Relaxed surfaces of CoFe3La2Ge4 (C222)

Miller indices refer to the conventional cell with roughly a = 5.8 Å, b = 10.2 Å, c = 5.8 Å. A slab's termination, or an adsorbate's site, needn't be the most stable one. Unless it was free, the lattice is the bulk crystal's, which may come from another functional.

A (010) slab (3 Co, 9 Fe, 12 Ge and 6 La atoms), relaxed in PBEsol:
30
Lattice="5.7408 0 0 0 5.7411 0 0 0 30.7681" pbc="T T F"
La 4.304 4.3 8.246
Ge 4.301 1.437 9.205
Ge 1.44 4.304 9.208
Fe 2.847 0.031 10.349
Fe 0.03 2.847 10.344
Fe 2.843 2.842 10.348
Co 0.022 0.023 10.361
Ge 1.44 1.442 11.518
Ge 4.295 4.294 11.456
La 4.305 1.433 12.856
La 1.436 4.307 12.851
Ge 1.432 1.441 14.267
Ge 4.313 4.3 14.253
Co 2.877 0 15.384
Fe 5.738 0 15.384
Fe 2.876 2.871 15.384
Fe 5.738 2.871 15.384
Ge 4.313 1.441 16.515
Ge 1.432 4.3 16.502
La 1.436 1.434 17.917
La 4.305 4.309 17.912
Ge 4.295 1.447 19.312
Ge 1.44 4.3 19.25
Fe 0.03 2.894 20.425
Fe 2.843 2.899 20.42
Co 0.022 5.718 20.407
Fe 2.847 5.71 20.419
Ge 1.44 1.437 21.56
Ge 4.301 4.304 21.563
La 4.304 1.441 22.522

A (010) slab (3 Co, 9 Fe, 12 Ge and 6 La atoms), relaxed in PBEsol with the first 10 atoms held:
30
Lattice="5.7408 0 0 0 5.7411 0 0 0 29.3706" pbc="T T F"
Ge 1.43 1.441 12.863
Ge 4.311 4.3 12.863
Fe 0 0 13.987
Co 2.87 0 13.987
Fe 0 2.871 13.987
Fe 2.87 2.871 13.987
Ge 4.311 1.441 15.11
Ge 1.43 4.3 15.11
La 1.435 1.432 16.508
La 4.306 4.31 16.508
Ge 4.3 1.441 7.94
Ge 1.441 4.3 7.94
Co 0 0 8.998
Fe 2.87 0 8.987
Fe 0 2.871 8.986
Fe 2.87 2.871 9.009
Ge 1.437 1.438 10.072
Ge 4.303 4.304 10.072
La 4.302 1.436 11.441
La 1.439 4.305 11.441
Ge 4.292 1.45 17.879
Ge 1.448 4.291 17.879
Co 0 0 19.013
Fe 2.87 0 19.04
Fe 0 2.871 19.043
Fe 2.87 2.871 19.06
Ge 1.431 1.43 20.24
Ge 4.31 4.311 20.24
La 4.296 1.446 21.2
La 1.445 4.295 21.2

A (131) slab (4 Co, 12 Fe, 16 Ge and 8 La atoms), relaxed in PBEsol with the first 20 atoms held:
40
Lattice="8.1189 0 0 -2.03 7.9061 0 0 0 24.7022" pbc="T T F"
Fe 0 6.343 10.409
Fe 4.059 6.343 10.409
Ge -0.008 4.063 10.838
Ge 4.068 4.063 10.839
La 2.027 1.61 11.055
La 6.092 1.606 11.058
Ge 2.029 7.066 11.269
Ge 6.089 7.053 11.28
Co 2.03 4.78 11.704
Fe 6.089 4.78 11.704
Fe 0 3.216 12.998
Fe 4.059 3.216 12.998
Ge 0.008 0.936 13.428
Ge 4.051 0.937 13.427
La 0.003 6.386 13.647
La 4.057 6.39 13.644
Ge 2.03 3.927 13.869
Ge 6.089 3.939 13.859
Fe 2.03 1.653 14.293
Co 6.089 1.653 14.293
Ge 0.015 6.749 8.083
Ge 4.045 6.745 8.082
Ge 4.06 2.18 8.428
Ge -0.001 2.134 8.475
La 2.028 4.547 8.501
La 6.091 4.556 8.494
Fe 2.045 1.048 8.637
Fe 6.073 1.046 8.643
Co 6.088 7.731 9.05
Fe 2.031 7.791 9.051
Fe 4.104 0.141 15.641
Fe 8.074 0.137 15.644
La 0.011 3.323 16.178
La 4.05 3.348 16.186
Ge 2.043 5.723 16.2
Ge 6.077 5.709 16.195
Co -0.003 6.705 16.175
Fe 4.065 6.838 16.15
Ge 2.034 1.041 16.538
Ge 6.084 1.155 16.614

A (041) slab (5 Co, 15 Fe, 20 Ge and 10 La atoms), relaxed in PBEsol with the first 18 atoms held:
50
Lattice="5.7408 0 0 -2.8704 12.5407 0 0 0 27.0583" pbc="T T F"
Ge 1.441 4.389 11.404
Fe 0 2.628 11.858
Fe 2.87 2.628 11.858
Ge 1.441 0.868 12.313
La -1.435 10.216 12.437
Ge -1.441 7.028 12.563
Co 0 5.256 13.013
Fe 2.87 5.256 13.013
Ge 4.3 3.485 13.462
La 4.306 0.297 13.588
Ge 1.441 9.645 13.713
Fe 0 7.885 14.167
Fe 2.87 7.885 14.167
Ge 1.441 6.124 14.621
La 1.435 2.932 14.746
Ge -1.441 12.285 14.872
Co 0 10.513 15.321
Fe 2.87 10.513 15.321
Ge 1.425 8.885 8.001
La 1.43 11.965 8.157
Fe -0.065 7.248 8.608
Co 2.898 7.246 8.637
Ge 1.414 5.481 8.807
Ge -1.435 11.664 9.021
La 1.441 2.215 9.223
Fe -0.011 9.881 9.537
Fe 2.878 9.894 9.526
La 4.303 4.945 10.115
Ge 4.305 1.812 10.177
Ge -1.441 8.163 10.152
Co 0.002 0.004 10.694
Fe 2.866 0.009 10.679
Ge 1.427 10.761 11.146
La 1.426 7.568 11.235
Ge -1.441 8.726 15.788
La 4.304 5.573 15.929
Ge 4.311 2.359 16.028
Fe -0.001 0.605 16.483
Fe 2.875 0.6 16.485
Ge 1.429 4.987 16.971
Ge 1.441 11.373 16.986
La 1.429 8.21 17.076
Fe -0.003 3.285 17.584
Co 2.882 3.291 17.58
Ge 1.436 1.566 18.023
La -1.437 10.964 17.961
Ge -1.444 7.566 18.448
Fe 0.212 5.904 18.643
Fe 2.669 5.875 18.646
Ge 4.321 4.305 19.075

A (130) slab (4 Co, 12 Fe, 16 Ge and 8 La atoms), relaxed in PBEsol with the first 18 atoms held:
40
Lattice="5.7411 0 0 0 9.9791 0 0 0 26.2825" pbc="T T F"
La 1.432 2.513 10.968
Fe 0 7.502 10.968
Fe 2.871 7.502 10.968
Ge 1.441 9.304 11.216
Ge 4.3 3.214 12.177
La 4.31 0.036 12.419
Co 0 5.025 12.419
Fe 2.871 5.025 12.419
Ge 4.3 6.836 12.661
Ge 1.441 0.747 13.622
Fe 0 2.548 13.869
Fe 2.871 2.548 13.869
La 1.432 7.538 13.869
Ge 1.441 4.35 14.117
Ge 4.3 8.239 15.078
Co 0 0.071 15.32
Fe 2.871 0.071 15.32
La 4.31 5.061 15.32
Ge 1.44 0.875 7.873
Fe 3.047 2.513 8.241
Fe 5.56 2.497 8.237
Ge 1.427 4.216 8.245
La 1.44 7.692 8.311
Ge 4.302 8.175 9.233
Co 0.001 0.034 9.507
Fe 2.866 0.036 9.492
La 4.305 5.011 9.485
Ge 4.3 1.805 9.977
Ge 1.44 5.68 10.704
Ge 4.301 1.897 15.574
Ge 1.438 5.773 16.376
La 1.432 2.572 16.778
Fe 0.014 7.568 16.779
Fe 2.863 7.556 16.772
Ge 1.443 9.387 17.068
Ge 4.29 3.257 18.004
Co 0.027 5.036 17.974
Fe 2.821 5.042 18.009
La 4.307 9.865 17.981
Ge 4.303 6.751 18.399
